Relaxed structures from a DFT study of interstitial H at the Frank partial of interstitial type in Si (Fd-3m)

They can include metastable forms and reference structures, such as a clean host or a free molecule. Learned potentials proposed many of the starting structures, and made any amorphous part.

The defect in the dipole's cell (HSi624, charge -2, net moment 1 μB), relaxed in r2SCAN:
625
Lattice="20.0514 -20.3168 -0.0005 20.2121 20.3168 -0.0013 0 0 15.3992" pbc="T T T"
Si 25.356 -12.399 0.02
Si 18.638 -9.762 0.018
Si 14.144 -9.104 0.002
Si 20.887 -9.023 0.039
Si 14.15 -6.728 0.042
Si 25.596 6.755 0.039
Si 18.814 9.018 0.038
Si 25.608 9.152 0
Si 21.066 9.762 0.016
Si 14.342 12.402 0.02
Si 25.372 -10.056 0.059
Si 27.657 -9.527 0.103
Si 27.654 -7.147 0.12
Si 20.909 -6.676 0.079
Si 29.919 -6.563 0.132
Si 23.184 -6 0.1
Si 16.379 -5.876 0.067
Si 23.219 -3.634 0.14
Si 16.39 -3.502 0.119
Si 11.806 -2.804 0.12
Si 18.664 -2.733 0.129
Si 27.935 2.599 0.126
Si 21.045 2.743 0.129
Si 23.325 3.511 0.119
Si 16.458 3.606 0.141
Si 23.355 5.893 0.065
Si 16.507 5.982 0.1
Si 9.78 6.559 0.132
Si 18.789 6.666 0.079
Si 12.046 7.142 0.12
Si 12.044 9.524 0.103
Si 14.329 10.057 0.059
Si 29.934 -4.169 0.177
Si 25.495 -2.945 0.168
Si 18.714 -0.363 0.194
Si 20.986 0.372 0.193
Si 14.171 2.899 0.169
Si 9.758 4.163 0.177
Si 25.462 -0.553 0.286
Si 14.179 0.479 0.281
Si 11.919 -0.29 0.425
Si 27.695 0.179 0.439
Si 8.301 -1.34 1.472
Si 31.339 1.383 1.459
Si 6.014 -1.14 1.596
Si 33.63 1.171 1.6
Si 19.734 -19.148 1.748
Si 35.823 -1.931 1.736
Si 33.712 -1.094 1.654
Si 5.951 1.122 1.653
Si 3.84 1.95 1.737
Si 37.798 1.983 1.729
Si 22.086 18.343 1.729
Si 19.938 19.156 1.747
Si 17.539 -15.99 1.834
Si 6.401 -4.776 1.839
Si 8.517 -3.635 1.841
Si 31.098 3.688 1.806
Si 33.242 4.815 1.82
Si 28.897 7.208 1.84
Si 22.14 16 1.832
Si 24.111 -16.066 1.868
Si 19.739 -15.206 1.853
Si 26.442 -13.256 1.944
Si 13.087 -13.171 1.867
Si 19.747 -12.874 1.897
Si 15.268 -12.213 1.894
Si 21.983 -12.151 1.919
Si 15.271 -9.854 1.928
Si 10.814 -9.553 1.889
Si 17.499 -9.011 1.949
Si 10.866 -7.182 1.891
Si 33.329 -4.728 1.895
Si 35.623 -4.236 1.867
Si 6.358 4.735 1.898
Si 26.788 5.987 1.932
Si 22.217 9.019 1.944
Si 28.91 9.578 1.883
Si 24.45 9.867 1.92
Si 17.715 12.154 1.917
Si 24.454 12.229 1.884
Si 19.953 12.879 1.895
Si 26.636 13.213 1.865
Si 13.255 13.262 1.945
Si 19.943 15.212 1.851
Si 28.743 -10.445 2.032
Si 22.005 -9.816 1.961
Si 24.281 -9.194 1.987
Si 31.004 -7.497 2.041
Si 24.302 -6.833 2.023
Si 17.517 -6.649 1.99
Si 26.583 -6.218 2.05
Si 12.981 -6.012 1.972
Si 19.778 -5.885 2.009
Si 12.974 -3.581 2.037
Si 24.484 2.722 2.045
Si 19.892 3.525 2.049
Si 26.756 3.527 1.988
Si 19.934 5.889 2.006
Si 13.115 6.209 2.048
Si 22.201 6.655 1.984
Si 15.397 6.828 2.022
Si 8.696 7.493 2.042
Si 15.42 9.191 1.985
Si 17.697 9.818 1.96
Si 10.959 10.441 2.032
Si 26.614 -3.817 2.086
Si 19.81 -3.522 2.052
Si 28.895 -3.177 2.146
Si 22.095 -2.801 2.069
Si 15.232 -2.726 2.052
Si 22.117 -0.424 2.129
Si 17.574 0.425 2.126
Si 17.603 2.801 2.069
Si 10.794 3.156 2.137
Si 13.074 3.802 2.084
Si 15.309 -0.333 2.18
Si 24.379 0.326 2.179
Si 28.792 -0.756 2.43
Si 10.88 0.72 2.426
Si 8.828 -0.069 3.334
Si 30.837 0.087 3.317
Si 5.037 -1.934 3.544
Si 34.631 1.956 3.538
Si 32.515 -1.576 3.573
Si 2.881 -1.165 3.645
Si 36.787 1.179 3.643
Si 7.152 1.593 3.573
Si 20.751 -18.347 3.677
Si 36.833 -1.136 3.659
Si 2.838 1.149 3.661
Si 34.465 4.248 3.733
Si 18.92 18.356 3.676
Si 20.819 -16.003 3.773
Si 23.039 -15.268 3.796
Si 16.434 -15.222 3.76
Si 23.075 -12.955 3.841
Si 16.427 -12.898 3.812
Si 18.64 -12.099 3.829
Si 11.953 -10.217 3.818
Si 9.718 -6.532 3.806
Si 5.196 -4.223 3.754
Si 9.742 -4.146 3.791
Si 32.244 -3.868 3.817
Si 7.443 3.878 3.819
Si 29.94 4.169 3.794
Si 29.989 6.565 3.794
Si 32.117 7.736 3.795
Si 25.614 9.144 3.841
Si 27.763 10.236 3.81
Si 21.068 12.104 3.823
Si 27.809 12.602 3.794
Si 23.284 12.907 3.805
Si 16.623 12.96 3.839
Si 23.239 15.231 3.763
Si 16.646 15.276 3.793
Si 18.864 16.011 3.772
Si 25.356 -12.399 3.87
Si 25.372 -10.057 3.909
Si 18.644 -9.757 3.87
Si 14.109 -9.148 3.855
Si 20.893 -9.014 3.89
Si 14.133 -6.757 3.896
Si 20.919 -6.663 3.93
Si 16.366 -5.891 3.919
Si 23.363 5.892 3.906
Si 16.507 5.982 3.95
Si 18.789 6.667 3.927
Si 25.612 6.744 3.859
Si 18.814 9.019 3.887
Si 21.066 9.761 3.865
Si 14.33 10.057 3.909
Si 14.342 12.401 3.87
Si 27.658 -9.528 3.954
Si 27.655 -7.148 3.971
Si 29.921 -6.568 3.985
Si 23.198 -5.98 3.951
Si 29.935 -4.176 4.032
Si 23.24 -3.605 3.992
Si 16.383 -3.512 3.97
Si 25.526 -2.9 4.02
Si 11.805 -2.801 3.972
Si 18.659 -2.738 3.98
Si 18.71 -0.366 4.045
Si 20.982 0.371 4.045
Si 21.045 2.742 3.978
Si 27.884 2.798 3.964
Si 14.171 2.9 4.019
Si 23.326 3.511 3.96
Si 16.458 3.607 3.99
Si 9.757 4.164 4.027
Si 9.781 6.559 3.982
Si 12.046 7.142 3.97
Si 12.045 9.523 3.953
Si 25.514 -0.481 4.132
Si 14.179 0.481 4.132
Si 11.921 -0.289 4.276
Si 27.776 0.283 4.279
Si 8.301 -1.339 5.322
Si 31.369 1.35 5.316
Si 6.013 -1.139 5.446
Si 33.659 1.156 5.443
Si 33.724 -1.107 5.501
Si 5.95 1.122 5.503
Si 19.735 -19.148 5.598
Si 35.834 -1.94 5.584
Si 3.839 1.95 5.587
Si 37.8 1.982 5.579
Si 22.085 18.342 5.579
Si 19.937 19.156 5.596
Si 24.11 -16.066 5.719
Si 17.537 -15.991 5.679
Si 19.738 -15.206 5.701
Si 13.068 -13.197 5.717
Si 19.75 -12.874 5.748
Si 15.253 -12.223 5.738
Si 10.803 -9.562 5.741
Si 10.868 -7.19 5.739
Si 6.403 -4.776 5.688
Si 33.331 -4.728 5.745
Si 35.627 -4.243 5.716
Si 8.516 -3.634 5.692
Si 31.171 3.648 5.688
Si 6.357 4.735 5.748
Si 33.285 4.791 5.686
Si 28.838 7.207 5.731
Si 28.899 9.581 5.74
Si 24.456 12.225 5.731
Si 19.954 12.877 5.745
Si 26.636 13.212 5.713
Si 19.944 15.21 5.701
Si 22.141 15.998 5.682
Si 26.443 -13.257 5.794
Si 21.986 -12.149 5.77
Si 15.263 -9.864 5.776
Si 22.008 -9.814 5.811
Si 24.284 -9.189 5.836
Si 17.494 -9.015 5.797
Si 17.515 -6.653 5.839
Si 12.976 -6.013 5.823
Si 26.732 6.019 5.815
Si 22.205 6.655 5.828
Si 22.219 9.018 5.791
Si 15.421 9.191 5.835
Si 17.698 9.817 5.81
Si 24.452 9.863 5.764
Si 17.716 12.154 5.767
Si 13.256 13.261 5.794
Si 28.744 -10.445 5.882
Si 31.005 -7.499 5.893
Si 24.307 -6.826 5.872
Si 26.588 -6.21 5.898
Si 19.777 -5.884 5.858
Si 26.623 -3.803 5.935
Si 12.975 -3.582 5.887
Si 19.811 -3.521 5.9
Si 22.098 -2.795 5.919
Si 15.23 -2.726 5.902
Si 24.468 2.731 5.9
Si 17.604 2.801 5.918
Si 19.892 3.526 5.898
Si 26.725 3.584 5.881
Si 13.074 3.803 5.934
Si 19.936 5.889 5.853
Si 13.116 6.209 5.898
Si 15.398 6.828 5.872
Si 8.696 7.493 5.892
Si 10.96 10.44 5.883
Si 28.902 -3.159 5.989
Si 22.123 -0.42 5.976
Si 15.309 -0.333 6.03
Si 24.387 0.337 6.029
Si 17.573 0.425 5.977
Si 10.795 3.157 5.987
Si 28.81 -0.724 6.277
Si 10.88 0.721 6.276
Si 8.828 -0.067 7.183
Si 30.855 0.081 7.184
Si 5.036 -1.934 7.393
Si 32.531 -1.58 7.426
Si 7.151 1.594 7.423
Si 34.636 1.945 7.394
Si 20.751 -18.347 7.528
Si 2.88 -1.165 7.495
Si 36.835 -1.14 7.51
Si 2.838 1.149 7.512
Si 36.792 1.175 7.494
Si 18.922 18.354 7.526
Si 20.815 -16.003 7.623
Si 23.036 -15.268 7.645
Si 16.449 -15.225 7.616
Si 5.196 -4.224 7.603
Si 9.746 -4.15 7.637
Si 29.95 4.164 7.636
Si 34.49 4.236 7.603
Si 29.985 6.554 7.647
Si 32.109 7.731 7.643
Si 27.807 12.602 7.643
Si 23.24 15.228 7.612
Si 16.647 15.274 7.645
Si 18.865 16.009 7.622
Si 23.078 -12.954 7.69
Si 16.42 -12.901 7.657
Si 25.358 -12.398 7.72
Si 18.636 -12.099 7.675
Si 11.951 -10.222 7.665
Si 18.643 -9.758 7.717
Si 14.105 -9.151 7.702
Si 20.893 -9.014 7.739
Si 14.133 -6.759 7.742
Si 9.715 -6.535 7.65
Si 32.249 -3.869 7.668
Si 7.443 3.879 7.669
Si 25.577 6.763 7.738
Si 18.816 9.018 7.738
Si 25.601 9.156 7.7
Si 21.07 9.76 7.716
Si 27.75 10.24 7.663
Si 21.069 12.102 7.674
Si 14.343 12.401 7.72
Si 23.286 12.903 7.654
Si 16.623 12.959 7.69
Si 25.374 -10.055 7.758
Si 27.659 -9.525 7.803
Si 27.657 -7.144 7.82
Si 20.92 -6.663 7.779
Si 29.922 -6.561 7.832
Si 23.199 -5.978 7.8
Si 16.365 -5.891 7.767
Si 23.243 -3.603 7.841
Si 16.384 -3.512 7.818
Si 11.804 -2.799 7.819
Si 18.66 -2.737 7.829
Si 21.04 2.743 7.828
Si 27.889 2.808 7.819
Si 23.317 3.516 7.818
Si 16.46 3.608 7.84
Si 23.344 5.896 7.765
Si 16.511 5.983 7.8
Si 9.781 6.559 7.832
Si 18.794 6.667 7.778
Si 12.047 7.141 7.82
Si 12.045 9.522 7.803
Si 14.33 10.057 7.758
Si 29.938 -4.164 7.878
Si 25.529 -2.896 7.869
Si 18.712 -0.366 7.893
Si 20.985 0.371 7.893
Si 14.173 2.901 7.868
Si 9.757 4.164 7.876
Si 25.516 -0.476 7.982
Si 14.18 0.482 7.981
Si 11.922 -0.288 8.125
Si 27.775 0.292 8.127
Si 8.301 -1.339 9.169
Si 31.374 1.353 9.176
Si 6.013 -1.139 9.295
Si 33.663 1.156 9.302
Si 19.735 -19.149 9.449
Si 35.836 -1.94 9.438
Si 33.726 -1.107 9.36
Si 5.95 1.122 9.353
Si 3.839 1.95 9.437
Si 37.798 1.981 9.432
Si 22.085 18.342 9.429
Si 19.937 19.155 9.448
Si 17.538 -15.992 9.539
Si 6.402 -4.775 9.537
Si 8.517 -3.634 9.536
Si 31.171 3.651 9.54
Si 33.286 4.792 9.539
Si 22.141 15.998 9.531
Si 24.11 -16.066 9.567
Si 19.738 -15.206 9.555
Si 26.443 -13.257 9.644
Si 13.068 -13.196 9.563
Si 19.751 -12.874 9.594
Si 15.254 -12.223 9.585
Si 21.986 -12.149 9.617
Si 15.263 -9.864 9.622
Si 10.803 -9.563 9.587
Si 17.494 -9.015 9.645
Si 10.868 -7.189 9.582
Si 33.331 -4.729 9.597
Si 35.627 -4.243 9.567
Si 6.357 4.735 9.597
Si 28.838 7.207 9.583
Si 22.218 9.018 9.647
Si 28.898 9.581 9.584
Si 24.451 9.865 9.627
Si 17.716 12.154 9.618
Si 24.455 12.227 9.586
Si 19.954 12.877 9.595
Si 26.635 13.214 9.562
Si 13.256 13.261 9.645
Si 19.944 15.21 9.551
Si 28.744 -10.445 9.731
Si 22.008 -9.814 9.659
Si 24.285 -9.189 9.685
Si 31.005 -7.497 9.741
Si 24.308 -6.826 9.721
Si 17.515 -6.653 9.687
Si 26.588 -6.208 9.747
Si 12.976 -6.013 9.667
Si 19.778 -5.884 9.707
Si 12.975 -3.582 9.732
Si 19.812 -3.521 9.749
Si 15.23 -2.726 9.749
Si 26.725 3.589 9.736
Si 19.935 5.89 9.709
Si 26.73 6.023 9.67
Si 13.116 6.209 9.748
Si 22.203 6.655 9.693
Si 15.399 6.828 9.721
Si 8.696 7.493 9.741
Si 15.421 9.191 9.685
Si 17.699 9.817 9.66
Si 10.96 10.441 9.731
Si 26.624 -3.802 9.784
Si 28.902 -3.155 9.837
Si 22.098 -2.795 9.768
Si 22.123 -0.419 9.825
Si 17.573 0.425 9.825
Si 24.469 2.732 9.75
Si 17.604 2.801 9.768
Si 10.795 3.157 9.836
Si 19.892 3.526 9.751
Si 13.074 3.803 9.784
Si 15.31 -0.333 9.878
Si 24.388 0.338 9.88
Si 28.808 -0.719 10.128
Si 10.88 0.721 10.124
Si 8.828 -0.069 11.032
Si 30.847 0.088 11.045
Si 5.037 -1.933 11.243
Si 32.522 -1.578 11.278
Si 2.88 -1.166 11.345
Si 36.787 1.178 11.347
Si 7.152 1.593 11.272
Si 34.632 1.954 11.253
Si 20.75 -18.347 11.379
Si 36.833 -1.137 11.363
Si 2.837 1.149 11.362
Si 18.921 18.355 11.378
Si 20.819 -16.004 11.474
Si 23.038 -15.268 11.496
Si 16.436 -15.223 11.471
Si 23.075 -12.954 11.54
Si 16.429 -12.898 11.502
Si 18.642 -12.099 11.521
Si 11.952 -10.218 11.513
Si 14.109 -9.149 11.55
Si 9.718 -6.531 11.495
Si 5.196 -4.223 11.452
Si 9.742 -4.145 11.484
Si 32.246 -3.868 11.518
Si 7.443 3.878 11.518
Si 29.944 4.172 11.484
Si 34.468 4.246 11.472
Si 29.989 6.567 11.501
Si 32.118 7.735 11.492
Si 27.761 10.24 11.514
Si 21.068 12.104 11.524
Si 27.809 12.605 11.491
Si 23.284 12.907 11.505
Si 16.623 12.96 11.541
Si 23.239 15.231 11.463
Si 16.647 15.275 11.496
Si 18.865 16.011 11.472
Si 25.356 -12.399 11.569
Si 25.372 -10.056 11.607
Si 18.645 -9.757 11.565
Si 20.894 -9.014 11.587
Si 14.132 -6.758 11.588
Si 20.92 -6.663 11.627
Si 23.199 -5.98 11.649
Si 16.366 -5.891 11.615
Si 23.36 5.893 11.623
Si 16.507 5.982 11.65
Si 18.789 6.667 11.629
Si 25.606 6.751 11.615
Si 18.814 9.019 11.589
Si 25.612 9.149 11.556
Si 21.066 9.762 11.567
Si 14.33 10.057 11.608
Si 14.342 12.401 11.57
Si 27.658 -9.527 11.652
Si 27.655 -7.147 11.668
Si 29.92 -6.563 11.68
Si 29.935 -4.169 11.725
Si 23.242 -3.605 11.69
Si 16.383 -3.512 11.666
Si 25.527 -2.899 11.718
Si 11.805 -2.8 11.666
Si 18.659 -2.739 11.677
Si 18.711 -0.367 11.742
Si 20.984 0.37 11.742
Si 21.045 2.742 11.68
Si 27.882 2.805 11.675
Si 14.171 2.899 11.718
Si 23.326 3.511 11.676
Si 16.459 3.607 11.69
Si 9.757 4.164 11.726
Si 9.781 6.559 11.681
Si 12.046 7.142 11.669
Si 12.045 9.524 11.653
Si 25.513 -0.48 11.833
Si 14.18 0.481 11.83
Si 11.921 -0.289 11.973
Si 27.77 0.289 11.98
Si 8.301 -1.34 13.02
Si 31.347 1.379 13.036
Si 6.013 -1.14 13.145
Si 33.715 -1.097 13.211
Si 5.951 1.122 13.202
Si 33.638 1.168 13.151
Si 19.734 -19.148 13.3
Si 35.826 -1.933 13.288
Si 3.84 1.95 13.287
Si 37.797 1.983 13.283
Si 22.085 18.343 13.28
Si 19.937 19.156 13.298
Si 24.111 -16.066 13.418
Si 17.539 -15.99 13.387
Si 19.739 -15.206 13.403
Si 13.092 -13.171 13.411
Si 19.747 -12.874 13.446
Si 15.271 -12.213 13.427
Si 10.811 -9.551 13.438
Si 10.865 -7.18 13.43
Si 6.401 -4.776 13.387
Si 33.329 -4.728 13.447
Si 35.624 -4.238 13.416
Si 8.517 -3.635 13.387
Si 31.118 3.685 13.419
Si 6.358 4.735 13.447
Si 33.252 4.813 13.406
Si 28.905 9.581 13.439
Si 24.454 12.23 13.434
Si 19.953 12.879 13.445
Si 26.636 13.214 13.412
Si 19.943 15.212 13.401
Si 22.14 16 13.382
Si 26.442 -13.256 13.494
Si 21.983 -12.151 13.468
Si 15.273 -9.854 13.47
Si 22.005 -9.816 13.51
Si 24.282 -9.192 13.534
Si 17.5 -9.011 13.492
Si 17.517 -6.65 13.535
Si 12.981 -6.011 13.518
Si 26.778 5.986 13.547
Si 22.201 6.655 13.538
Si 28.884 7.215 13.464
Si 22.217 9.019 13.495
Si 15.42 9.191 13.535
Si 17.697 9.818 13.51
Si 24.45 9.869 13.473
Si 17.715 12.155 13.469
Si 13.255 13.262 13.494
Si 28.743 -10.445 13.581
Si 31.004 -7.496 13.591
Si 24.303 -6.831 13.571
Si 26.585 -6.215 13.596
Si 19.778 -5.885 13.555
Si 26.619 -3.812 13.632
Si 12.974 -3.581 13.582
Si 19.809 -3.522 13.598
Si 22.094 -2.802 13.617
Si 15.232 -2.726 13.599
Si 24.481 2.718 13.606
Si 17.603 2.801 13.618
Si 19.892 3.525 13.6
Si 26.744 3.533 13.628
Si 13.074 3.802 13.633
Si 19.934 5.889 13.557
Si 13.115 6.209 13.598
Si 15.397 6.828 13.571
Si 8.696 7.493 13.591
Si 10.959 10.442 13.581
Si 28.9 -3.164 13.683
Si 22.118 -0.426 13.674
Si 15.309 -0.333 13.727
Si 24.38 0.321 13.734
Si 17.574 0.425 13.675
Si 10.794 3.156 13.686
Si 28.791 -0.738 13.982
Si 10.88 0.72 13.974
Si 8.828 -0.07 14.882
Si 30.829 0.088 14.888
Si 5.037 -1.934 15.093
Si 32.508 -1.575 15.126
Si 7.152 1.593 15.122
Si 34.624 1.954 15.098
Si 20.752 -18.346 15.228
Si 2.881 -1.165 15.194
Si 36.832 -1.136 15.211
Si 2.839 1.149 15.211
Si 36.781 1.179 15.195
Si 18.919 18.356 15.227
Si 20.819 -16.003 15.323
Si 23.039 -15.268 15.345
Si 16.437 -15.222 15.317
Si 5.196 -4.224 15.303
Si 9.741 -4.147 15.337
Si 34.472 4.245 15.306
Si 29.842 4.263 15.328
H 28.468 4.981 15.268
Si 30.185 6.66 15.334
Si 32.208 7.86 15.339
Si 27.807 12.605 15.343
Si 23.239 15.231 15.313
Si 16.645 15.278 15.345
Si 18.863 16.012 15.322
Si 23.075 -12.954 15.39
Si 16.42 -12.899 15.357
Si 18.634 -12.102 15.375
Si 12.002 -10.133 15.363
Si 9.72 -6.535 15.35
Si 32.244 -3.866 15.367
Si 7.444 3.878 15.368
Si 27.759 10.24 15.363
Si 21.068 12.104 15.374
Si 23.284 12.907 15.355
Si 16.621 12.962 15.39
